Relaxed surfaces of Ta3GaN (Cmcm)

Miller indices refer to the conventional cell with roughly a = 3.3 Å, b = 10.7 Å, c = 8.4 Å. A slab's termination, or an adsorbate's site, needn't be the most stable one. Unless it was free, the lattice is the bulk crystal's, which may come from another functional.

A (023) slab (20 Ga, 20 N and 60 Ta atoms), relaxed in r2SCAN:
100
Lattice="6.5437 0 0 1.6359 17.8478 0 0 0 27.1112" pbc="T T F"
N 1.636 16.013 7.745
Ga 3.441 12.767 7.99
Ga 6.375 12.771 7.989
Ta 1.644 3.816 8.297
Ta 4.904 3.965 8.399
Ta 3.225 16.885 8.517
Ta 6.589 16.884 8.506
N 3.287 9.399 8.613
N 6.534 9.404 8.608
Ta 4.911 7.965 8.711
Ta 1.638 8.087 8.722
Ga 3.198 5.9 8.784
Ga 6.624 5.893 8.782
Ta 3.271 1.585 8.875
Ta 6.54 1.578 8.936
Ta 4.909 10.765 9.034
Ta 1.634 10.927 8.972
Ta 1.638 14.383 9.024
Ta 4.909 14.65 9.211
N 1.639 2.618 9.925
N 4.903 2.626 9.909
Ga 4.913 17.271 10.539
Ga 1.627 17.303 10.572
Ta 3.267 3.828 10.795
Ta 6.549 3.834 10.785
Ta 3.27 8.937 10.8
Ta 6.547 8.933 10.793
Ta 3.288 12.554 10.859
Ta 6.532 12.555 10.858
Ta 1.641 6.386 11.143
Ta 4.905 6.385 11.094
N 1.637 14.011 11.127
N 4.909 14.02 11.184
Ta 1.643 1.268 11.482
Ta 4.896 1.292 11.486
Ta 3.25 15.46 11.518
Ta 6.565 15.455 11.524
Ga 1.633 10.736 11.757
Ga 4.912 10.72 11.772
N 3.279 7.405 12.234
N 6.537 7.401 12.227
Ga 1.639 4.218 12.858
Ga 4.905 4.216 12.852
Ta 1.639 13.47 13.222
Ta 4.905 13.498 13.245
Ta 1.635 8.501 13.324
Ta 4.909 8.487 13.314
Ta 1.636 17.211 13.305
Ta 4.909 17.211 13.309
N 1.636 0.844 13.556
N 4.908 0.844 13.556
Ta 3.272 2.324 13.807
Ta 6.543 2.324 13.803
Ta 3.273 11.034 13.787
Ta 6.543 11.048 13.798
Ta 6.546 6.036 13.866
Ta 3.269 6.065 13.889
Ga 3.269 15.317 14.254
Ga 6.547 15.319 14.26
N 1.629 12.13 14.878
N 4.915 12.134 14.884
Ga 6.539 8.815 15.34
Ga 3.274 8.799 15.354
Ta 1.629 0.419 15.629
Ta 4.919 0.395 15.625
Ta 1.658 4.075 15.593
Ta 4.886 4.08 15.587
N 6.543 5.515 15.927
N 3.271 5.523 15.985
Ta 3.267 13.148 15.968
Ta 6.546 13.15 16.018
Ta 1.62 6.981 16.252
Ta 4.92 6.98 16.253
Ta 1.637 10.597 16.312
Ta 4.904 10.602 16.318
Ta 1.641 15.707 16.316
Ta 4.903 15.701 16.326
Ga 3.281 2.232 16.539
Ga 6.538 2.264 16.572
N 3.269 16.916 17.186
N 6.548 16.908 17.202
Ta 6.542 4.885 17.9
Ta 3.27 5.152 18.087
Ta 3.274 8.607 18.139
Ta 6.543 8.77 18.077
Ta 3.276 0.109 18.176
Ta 6.545 0.102 18.237
Ga 1.71 13.634 18.327
Ga 4.827 13.641 18.329
Ta 3.27 11.448 18.389
Ta 6.54 11.57 18.4
N 1.621 10.135 18.498
N 4.918 10.131 18.504
Ta 1.683 2.65 18.594
Ta 4.863 2.651 18.606
Ta 6.548 15.569 18.712
Ta 3.264 15.719 18.814
Ga 1.467 6.768 19.121
Ga 5.076 6.764 19.122
N 3.272 3.522 19.366

A (132) slab (10 Ga, 10 N and 30 Ta atoms), relaxed in r2SCAN:
50
Lattice="7.2032 0 0 -2.7448 9.5544 0 0 0 24.6832" pbc="T T F"
Ga 3.071 1.571 7.414
Ta 0.463 1.492 7.848
Ta 4.026 8.193 8.011
N -0.05 3.515 8.059
N 2.015 8.297 8.225
Ta 5.084 3.114 8.28
Ta 2.024 3.938 8.354
Ga 4.196 5.567 8.41
Ta -0.019 8.643 8.689
Ta -0.394 5.366 9.039
Ta 5.133 0.515 9.274
Ta 2.05 6.766 9.688
Ga 0.599 0.175 9.967
Ta 2.658 1.865 10.157
N 4.853 2.424 10.238
N -0.066 7.118 10.257
Ta -0.173 2.795 10.367
Ta 4.998 7.21 10.558
Ga 1.861 4.4 10.883
Ta 4.456 4.394 10.912
Ga 3.006 8.696 11.633
Ta 0.336 8.756 11.558
Ta -0.107 5.732 11.98
Ta 4.842 1.61 12.188
N 2.745 1.175 12.342
N 4.974 5.953 12.342
Ta 0.648 0.741 12.495
Ta 2.851 6.173 12.703
Ta 2.409 3.149 13.125
Ga -0.261 3.209 13.05
Ta -1.711 7.511 13.771
Ga 0.884 7.505 13.8
Ta 4.95 4.695 14.125
Ta 2.917 9.111 14.316
N 2.811 4.787 14.426
N -2.108 9.482 14.445
Ta 2.831 0.486 14.526
Ga 4.891 2.175 14.716
Ta 0.695 5.139 14.995
Ta 0.357 1.836 15.409
Ta 3.139 6.539 15.644
Ta 2.763 3.263 15.994
Ga -1.451 6.338 16.273
Ta 0.72 7.967 16.329
Ta -2.339 8.791 16.403
N 0.729 3.608 16.458
N 2.795 8.39 16.624
Ta 5.922 3.712 16.673
Ta 5.026 0.858 16.835
Ga 2.418 0.78 17.269

A (001) slab (4 Ga, 4 N and 12 Ta atoms), relaxed in r2SCAN with the first 7 atoms held:
20
Lattice="3.2719 0 0 1.6359 5.2725 0 0 0 29.7849" pbc="T T F"
N 0 0 12.001
Ta 1.636 1.43 12.419
Ga 3.272 2.712 14.068
Ta 1.636 4.782 14.068
Ta 1.636 1.43 15.717
N 0 0 16.135
Ta 3.272 3.843 16.552
Ta 1.628 1.31 7.627
N 1.633 5.189 7.703
Ta 3.275 3.789 8.241
Ta 3.271 0.431 9.908
Ga 1.636 2.553 9.961
Ta 3.272 3.847 11.592
Ta 3.272 0.537 18.193
Ga 1.636 2.58 18.212
Ta 3.271 3.869 19.837
N 3.272 0.061 20.217
Ta 1.636 1.533 20.756
Ta 1.636 4.69 22.13
Ga 3.272 2.649 22.599

A (023) slab (10 Ga, 10 N and 30 Ta atoms), relaxed in r2SCAN with the first 16 atoms held:
50
Lattice="3.2719 0 0 1.6359 17.8478 0 0 0 26.4655" pbc="T T F"
N 1.636 14.018 11.113
Ta 1.636 6.357 11.302
Ta 3.272 15.479 11.406
Ta 1.636 1.366 11.497
Ga 1.636 10.657 11.689
N 3.272 7.431 12.334
Ga 1.636 4.205 12.98
Ta 1.636 13.496 13.172
Ta 1.636 17.231 13.263
Ta 1.636 8.505 13.367
N 1.636 0.844 13.556
Ta 3.272 11.03 13.744
Ta 3.272 2.304 13.848
Ta 3.272 6.039 13.939
Ga 3.272 15.33 14.131
N 1.636 12.104 14.777
N 1.636 16.031 7.729
Ga 3.272 12.685 7.953
Ta 1.636 3.989 8.403
Ta 3.272 16.863 8.452
N 3.272 9.364 8.594
Ta 1.636 8.004 8.732
Ta 3.272 1.697 8.935
Ga 3.272 5.928 9.015
Ta 1.636 10.805 9
Ta 1.636 14.43 9.045
N 1.636 2.711 9.931
Ga 1.636 17.379 10.543
Ta 3.272 8.862 10.793
Ta 3.272 3.848 10.906
Ta 3.272 12.52 10.855
Ga 3.272 8.774 15.394
Ta 1.636 0.417 15.625
Ta 1.636 4.046 15.64
Ta 3.272 13.165 15.9
N 3.272 5.457 16.035
Ta 1.636 15.73 16.221
Ta 1.636 6.928 16.313
Ta 1.636 10.614 16.273
Ga 3.272 2.235 16.59
N 3.272 16.918 17.165
Ta 3.272 4.919 18.043
Ta 3.272 8.693 18.143
Ta 3.272 0.137 18.24
Ga 1.636 13.665 18.211
Ta 3.272 11.526 18.334
N 1.636 10.146 18.47
Ta 1.636 2.634 18.562
Ta 3.272 15.674 18.717
Ga 1.636 6.721 19.17

A (113) slab (20 Ga, 20 N and 60 Ta atoms), relaxed in r2SCAN:
100
Lattice="11.041 0 0 -2.6118 12.4992 0 0 0 25.2342" pbc="T T F"
Ga 4.137 8.243 7.64
N 8.314 12.265 7.764
Ga -1.247 8.186 7.987
Ta 1.382 8.897 8.039
Ta 6.839 8.781 8.128
Ga 3.17 1.92 8.206
Ga 8.469 2.11 8.187
Ta 8.036 6.134 8.333
Ta 2.455 6.277 8.32
N 0.882 5.045 8.583
N 6.377 5.103 8.624
Ta -1.779 10.747 8.577
Ta 3.839 10.654 8.702
Ta 1.114 11.827 8.707
Ta 6.578 11.994 8.697
Ta 0.595 1.207 9.017
Ta 6.07 1.148 9.095
Ta -0.786 3.992 9.072
Ta 4.715 3.992 9.095
N 1.961 10.1 9.608
N 7.445 10.148 9.582
Ta 5.699 6.863 9.689
Ta 1.898 3.745 9.909
Ta 0.292 6.685 9.888
Ta 7.35 3.782 10.003
N 5.503 2.645 10.498
N 0.013 2.683 10.497
Ta 2.84 8.315 10.504
Ta 8.326 8.312 10.529
Ga 3.507 5.754 10.625
Ta 0.053 9.54 10.619
Ga -0.67 12.094 10.566
Ga 4.859 12.144 10.638
Ga 9.053 5.742 10.654
Ta 5.582 9.639 10.656
Ta 3.689 1.515 10.938
Ta 9.225 1.56 10.876
Ta 2.446 11.359 11.237
Ta 7.966 11.37 11.228
N 6.486 7.738 11.51
N 1.004 7.79 11.564
Ta -0.322 4.194 12.011
Ta 5.13 4.185 11.986
Ta 0.883 1.51 12.104
Ta 6.415 1.54 12.129
Ga 2.58 3.545 12.509
Ga 8.136 3.543 12.542
N 4.551 0.39 12.617
N 10.071 0.39 12.617
Ta 1.824 6.099 12.644
Ta 7.358 6.086 12.614
Ta -0.868 7.194 12.62
Ta 4.666 7.18 12.59
Ga -1.646 9.737 12.692
Ga 3.91 9.734 12.725
Ta 0.075 11.74 13.105
Ta 5.608 11.77 13.13
Ta 1.36 9.094 13.248
Ta 6.813 9.085 13.223
N 0.004 5.541 13.724
N 5.486 5.49 13.67
Ta 4.044 1.92 13.998
Ta 9.565 1.909 14.006
Ta 2.801 11.764 14.296
Ta 8.306 11.72 14.359
Ga 1.632 1.135 14.596
Ta 0.908 3.641 14.579
Ta 6.437 3.74 14.615
Ga 2.984 7.525 14.609
Ga 8.478 7.538 14.58
Ga 7.16 1.186 14.669
Ta 3.65 4.964 14.73
Ta 9.205 4.968 14.705
N 0.987 10.634 14.736
N 6.477 10.596 14.737
Ta -0.86 9.498 15.231
Ta 6.198 6.594 15.346
Ta 4.592 9.535 15.326
Ta 0.791 6.417 15.545
N 4.529 3.18 15.627
N 10.086 3.131 15.652
Ta 1.775 9.288 16.139
Ta 0.42 12.132 16.139
Ta 7.276 9.288 16.163
Ta 5.895 12.072 16.217
Ta -0.088 1.285 16.538
Ta 5.376 1.452 16.527
Ta 2.651 2.626 16.532
N 0.113 8.176 16.61
Ta 8.269 2.533 16.657
N 5.608 8.235 16.651
Ta 4.036 7.003 16.914
Ta 9.495 7.145 16.902
Ga -1.979 11.169 17.047
Ga 3.32 11.36 17.028
Ta -0.349 4.499 17.106
Ta 5.108 4.382 17.195
Ga 7.737 5.093 17.247
N 9.217 1.014 17.47
Ga 2.353 5.036 17.594

A (134) slab (14 Ga, 14 N and 42 Ta atoms), relaxed in r2SCAN:
70
Lattice="7.2032 0 0 1.7137 12.6536 0 0 0 25.2121" pbc="T T F"
Ga 6.274 11.593 7.307
Ta 4.585 1.54 7.696
Ta 5.068 7.516 7.928
Ta 1.655 11.427 7.868
N 2.589 1.675 8.007
N 7.014 8.067 8.033
Ga 4.025 10.023 7.978
Ga 0.897 4.588 8.059
Ta 1.78 8.547 8.195
Ta 5.445 4.575 8.322
Ta 0.595 1.889 8.472
Ta 4.275 12.462 9.014
Ta 6.572 9.78 9.234
Ta 2.835 5.893 9.377
N 4.972 6.25 9.544
N 2.134 12.613 9.504
Ta 3.043 2.944 9.645
Ta 7.128 6.639 9.602
Ta 5.465 0.029 9.887
Ga 5.698 2.634 9.899
Ta 2.144 10.638 10.527
Ga 1.969 8.036 10.704
Ta 0.58 3.984 10.804
Ta 4.587 7.972 10.767
N 2.739 4.527 11.042
N 7.172 10.754 11.033
Ta 4.928 4.894 11.199
Ta 0.843 1.032 11.263
Ga 3.473 0.913 11.392
Ta 5.001 10.887 11.497
Ga 6.988 6.246 12.241
Ta 7.124 8.901 12.178
Ta 2.418 6.092 12.414
Ta 5.556 2.198 12.485
N 0.516 2.662 12.606
N 4.974 8.989 12.606
Ta 2.678 3.127 12.727
Ta 7.53 11.887 12.799
Ta 2.824 9.078 13.034
Ga 2.96 11.732 12.972
Ta 4.947 7.091 13.715
Ga 4.761 4.412 13.82
Ta 7.391 4.293 13.949
Ta 3.306 0.431 14.013
N 5.495 0.798 14.17
N 2.775 7.225 14.179
Ta 0.451 1.341 14.408
Ta 5.361 10.006 14.445
Ga 7.979 9.942 14.508
Ta 7.804 7.34 14.685
Ga 2.537 2.691 15.313
Ta 2.769 5.296 15.325
Ta 5.192 2.38 15.567
Ta 2.82 11.34 15.611
N 7.814 5.366 15.709
N 4.976 11.729 15.669
Ta 7.113 12.085 15.835
Ta 3.376 8.199 15.978
Ta 5.673 5.516 16.198
Ta 7.639 3.436 16.741
Ta 2.79 0.75 16.89
Ta 8.168 9.431 17.017
Ga 0.134 0.737 17.153
N 5.646 3.65 17.205
Ga 5.923 7.955 17.234
N 2.934 9.912 17.179
Ta 1.09 6.551 17.344
Ta 4.88 10.463 17.284
Ta 3.649 3.785 17.516
Ga 3.674 6.385 17.905

A (025) slab (14 Ga, 14 N and 42 Ta atoms), relaxed in r2SCAN with the first 23 atoms held:
70
Lattice="3.2719 0 0 1.6359 27.6286 0 0 0 25.5638" pbc="T T F"
Ga 3.272 23.33 11.06
Ta 3.272 9.911 11.184
N 1.636 3.794 11.431
Ta 1.636 25.306 11.679
Ga 1.636 11.887 11.803
Ta 1.636 7.586 12.183
Ta 1.636 18.635 12.191
N 3.272 20.124 12.22
Ta 1.636 21.613 12.25
Ta 3.272 5.033 12.258
Ga 3.272 0.733 12.637
Ta 1.636 14.942 12.761
N 3.272 8.825 13.009
Ta 1.636 2.708 13.257
Ga 3.272 16.918 13.381
Ta 1.636 10.064 13.835
Ta 3.272 12.617 13.761
Ta 3.272 23.666 13.769
N 1.636 25.155 13.798
Ta 3.272 26.644 13.827
Ga 1.636 5.764 14.215
Ta 3.272 19.973 14.339
N 1.636 13.856 14.587
N 1.636 5.153 7.371
Ta 1.636 19.993 7.64
Ta 3.272 3.782 7.736
Ta 3.272 6.507 7.694
Ga 3.272 13.348 7.733
Ta 3.272 17.519 7.655
N 3.272 21.327 8.125
Ta 1.636 27.341 8.181
Ga 1.636 1.75 8.353
Ta 1.636 15.308 8.547
Ta 1.636 8.662 9.039
N 3.272 10.087 8.971
Ta 1.636 11.565 9.072
Ta 1.636 22.502 9.061
Ta 3.272 25.125 9.085
Ga 1.636 18.204 9.546
Ta 1.636 4.953 9.667
N 1.636 26.341 9.907
Ta 3.272 20.232 10.094
Ga 3.272 6.952 10.261
Ta 3.272 2.561 10.519
Ta 1.636 0.034 10.644
Ta 3.272 13.597 10.578
N 1.636 15.096 10.612
Ta 3.272 16.563 10.757
Ta 3.272 7.688 14.788
Ga 1.636 21.946 14.952
N 1.636 2.545 15.309
Ta 3.272 0.995 15.363
Ta 3.272 4.071 15.384
Ta 1.636 17.629 15.367
Ta 3.272 15.126 15.503
Ta 1.636 25.133 15.924
Ga 3.272 10.856 15.974
N 3.272 18.895 16.138
Ta 1.636 12.855 16.283
Ta 1.636 8.868 16.676
Ga 3.272 27.049 16.798
Ta 1.636 6.051 16.92
Ta 1.636 20.067 16.894
Ta 3.272 22.813 16.919
N 3.272 7.542 17.045
Ta 1.636 2.516 17.313
N 1.636 23.761 17.487
Ga 1.636 15.56 17.616
Ta 3.272 17.643 17.757
Ga 3.272 4.318 18.295

A (012) slab (12 Ga, 12 N and 36 Ta atoms), relaxed in r2SCAN with the first 24 atoms held:
60
Lattice="3.2719 0 0 0 22.6526 0 0 0 26.3995" pbc="T T F"
Ta 0 13.243 11.298
Ta 0 19.933 11.253
N 1.636 3.4 11.431
N 1.636 14.727 11.431
Ta 0 9.52 11.61
Ta 0 16.21 11.565
Ta 0 4.579 12.342
Ga 0 0.262 12.421
Ta 1.636 7.131 12.445
Ga 1.636 11.447 12.366
Ta 1.636 2.19 13.177
Ta 1.636 18.152 13.223
N 0 8.309 13.356
N 0 19.636 13.356
Ta 1.636 14.429 13.535
Ta 1.636 21.119 13.489
Ga 1.636 5.171 14.346
Ta 1.636 9.488 14.266
Ga 0 16.356 14.29
Ta 0 12.039 14.369
Ta 0 0.408 15.147
Ta 0 7.099 15.101
N 1.636 1.892 15.28
N 1.636 13.218 15.28
N 1.636 5.034 7.475
Ta 0 3.64 7.748
N 1.636 16.38 7.832
Ta 0 6.362 7.891
Ta 0 22.232 7.896
Ga 1.636 1.584 8.233
Ga 0 13.069 8.424
Ta 0 17.278 8.468
Ta 1.636 19.998 8.681
Ta 1.636 14.932 9.322
Ta 1.636 8.404 9.382
N 0 9.824 9.42
N 0 21.111 9.557
Ta 1.636 11.289 9.668
Ta 1.636 4.678 9.751
Ta 1.636 22.36 10.375
Ta 0 2.237 10.453
Ga 0 6.623 10.486
Ga 1.636 18.008 10.499
Ta 0 3.381 15.425
Ta 0 19.41 15.47
Ga 1.636 21.325 16.213
Ta 0 14.477 16.288
Ta 1.636 16.996 16.288
Ga 0 10.151 16.458
Ta 1.636 12.14 16.915
Ta 1.636 5.3 17.091
Ta 1.636 8.125 17.053
N 0 18.219 17.187
N 0 6.769 17.332
Ta 1.636 1.566 17.355
Ta 1.636 19.434 18.065
Ta 0 21.957 18.122
Ga 0 3.447 18.305
Ga 1.636 14.833 18.416
Ta 0 16.911 18.709

A (114) slab (12 Ga, 12 N and 36 Ta atoms), relaxed in r2SCAN:
60
Lattice="5.5205 0 0 -1.6422 14.9861 0 0 0 25.014" pbc="T T F"
Ga 3.18 1.723 7.437
Ta 2.352 14.151 7.803
Ga 4.143 8.132 8.014
Ta 0.507 1.047 8.238
Ta 2.485 6.017 8.184
N 0.873 4.861 8.287
N 2.814 12.233 8.327
Ta 1.273 8.645 8.368
Ta 4.73 3.71 8.632
Ta 3.807 10.575 9.037
Ga 0.304 14.158 9.303
Ta 1.877 3.329 9.374
Ta 1.086 11.615 9.372
Ta 0.24 6.378 9.71
N -0.005 2.212 9.882
N 1.96 9.748 9.99
Ta 3.695 1.032 10.134
Ta 3.53 13.36 10.08
Ga 3.498 5.227 10.411
Ta 2.836 7.833 10.643
Ta 0.058 9.018 10.96
Ta 0.946 0.844 11.261
Ga -0.663 11.525 11.321
Ta -0.33 3.519 11.546
N 0.994 7.113 11.589
N 2.92 14.66 11.623
Ta 2.424 10.724 11.805
Ta 1.078 13.438 11.865
Ga 2.59 2.831 11.957
Ta 1.853 5.359 12.46
Ta 4.637 6.369 12.554
Ga 3.9 8.896 13.057
Ta 3.77 13.275 13.149
Ta 4.066 1.003 13.209
N -0.024 4.614 13.425
N 1.928 12.054 13.391
Ta 1.299 8.208 13.468
Ga 1.632 0.202 13.693
Ta 0.023 10.884 13.753
Ta 0.912 2.709 14.054
Ta 3.654 3.895 14.371
Ga 2.993 6.501 14.603
Ta 2.795 10.696 14.88
Ta 1.318 13.354 14.934
N 4.53 1.979 15.024
N 0.975 9.516 15.132
Ta 0.729 5.349 15.304
Ta 5.404 0.113 15.642
Ta -0.907 8.398 15.64
Ga -0.977 12.556 15.711
Ta 2.683 1.152 15.977
Ta 1.76 8.017 16.382
Ta -0.304 3.082 16.646
N 0.097 6.866 16.727
N 2.034 14.481 16.687
Ta 4.005 5.71 16.83
Ta 0.463 10.681 16.776
Ga 2.347 3.596 17
Ta 2.496 12.563 17.211
Ga 3.31 10.004 17.577

A (011) slab (8 Ga, 8 N and 24 Ta atoms), relaxed in r2SCAN:
40
Lattice="3.2719 0 0 0 13.3994 0 0 0 27.3073" pbc="T T F"
Ta 0 12.218 7.519
Ta 1.636 10.016 7.57
Ga 1.636 0.687 8.319
Ta 0 2.777 8.597
Ga 1.636 7.531 8.587
N 1.636 4.154 8.738
N 0 10.658 8.832
Ta 0 5.502 9.354
Ta 1.636 11.678 9.936
Ta 0 9.062 10.124
Ta 0 0.753 10.682
Ta 1.636 3.323 10.805
Ta 1.636 6.916 11.434
N 1.636 1.569 11.938
Ga 0 11.703 12.03
Ga 0 4.951 12.053
N 0 8.257 12.086
Ta 1.636 9.669 12.607
Ta 0 2.456 13.205
Ta 1.636 13.343 13.308
Ta 0 7.404 13.999
Ta 1.636 4.892 14.103
Ta 0 11.078 14.7
N 1.636 12.49 15.221
Ga 1.636 2.396 15.255
Ga 1.636 9.044 15.277
N 0 5.778 15.369
Ta 0 0.432 15.874
Ta 0 4.025 16.502
Ta 1.636 6.595 16.625
Ta 1.636 11.685 17.183
Ta 0 9.069 17.371
Ta 1.636 1.846 17.953
N 1.636 10.089 18.475
N 0 3.194 18.569
Ta 1.636 4.571 18.711
Ga 0 13.216 18.721
Ga 0 6.661 18.988
Ta 0 10.731 19.737
Ta 1.636 8.529 19.788

A (025) slab (14 Ga, 14 N and 42 Ta atoms), relaxed in r2SCAN with the first 29 atoms held:
70
Lattice="3.2719 0 0 1.6359 27.6286 0 0 0 27.0096" pbc="T T F"
Ga 1.636 11.887 11.225
Ta 1.636 7.586 11.605
Ta 1.636 18.635 11.612
N 3.272 20.124 11.642
Ta 3.272 5.033 11.679
Ta 1.636 21.613 11.671
Ga 3.272 0.733 12.059
Ta 1.636 14.942 12.183
N 3.272 8.825 12.431
Ta 1.636 2.708 12.678
Ga 3.272 16.918 12.802
Ta 3.272 12.617 13.182
Ta 3.272 23.666 13.19
N 1.636 25.155 13.22
Ta 3.272 26.644 13.249
Ta 1.636 10.064 13.257
Ga 1.636 5.764 13.637
Ta 3.272 19.973 13.761
N 1.636 13.856 14.008
Ta 3.272 7.739 14.256
Ga 1.636 21.949 14.38
Ta 3.272 1.068 14.768
N 1.636 2.557 14.797
Ta 3.272 4.046 14.827
Ta 3.272 15.095 14.835
Ta 1.636 17.648 14.76
Ga 3.272 10.795 15.214
Ta 1.636 25.004 15.338
N 3.272 18.887 15.586
Ta 1.636 27.525 7.688
Ga 1.636 1.989 7.863
Ta 3.272 25.04 8.514
Ta 1.636 22.505 8.633
Ga 1.636 18.365 8.738
Ta 1.636 4.987 9.293
N 1.636 26.311 9.289
Ga 3.272 7.081 9.479
Ta 3.272 20.306 9.549
N 1.636 15.114 9.924
Ta 3.272 2.494 9.963
Ta 3.272 16.603 10.075
Ta 3.272 27.581 10.11
Ta 3.272 13.787 10.291
Ga 3.272 23.277 10.489
Ta 3.272 9.879 10.76
N 1.636 3.752 10.893
Ta 1.636 25.241 11.093
Ta 1.636 12.801 15.867
Ga 3.272 26.979 15.956
Ta 1.636 6.146 16.314
Ta 1.636 9.052 16.432
Ta 3.272 22.644 16.386
N 3.272 7.62 16.467
Ta 1.636 20.111 16.482
Ga 1.636 15.709 16.767
Ta 1.636 2.508 16.916
N 1.636 23.949 17.112
Ta 3.272 17.714 17.344
Ga 3.272 4.44 17.669
Ta 3.272 11.213 17.781
Ta 3.272 0.226 17.928
Ta 3.272 25.121 17.906
Ta 3.272 14.03 18.026
N 1.636 12.547 18.141
N 1.636 1.164 18.504
Ga 3.272 20.922 18.661
Ta 1.636 22.944 18.846
Ta 1.636 16.168 19.345
Ta 1.636 18.899 19.263
N 3.272 17.525 19.64
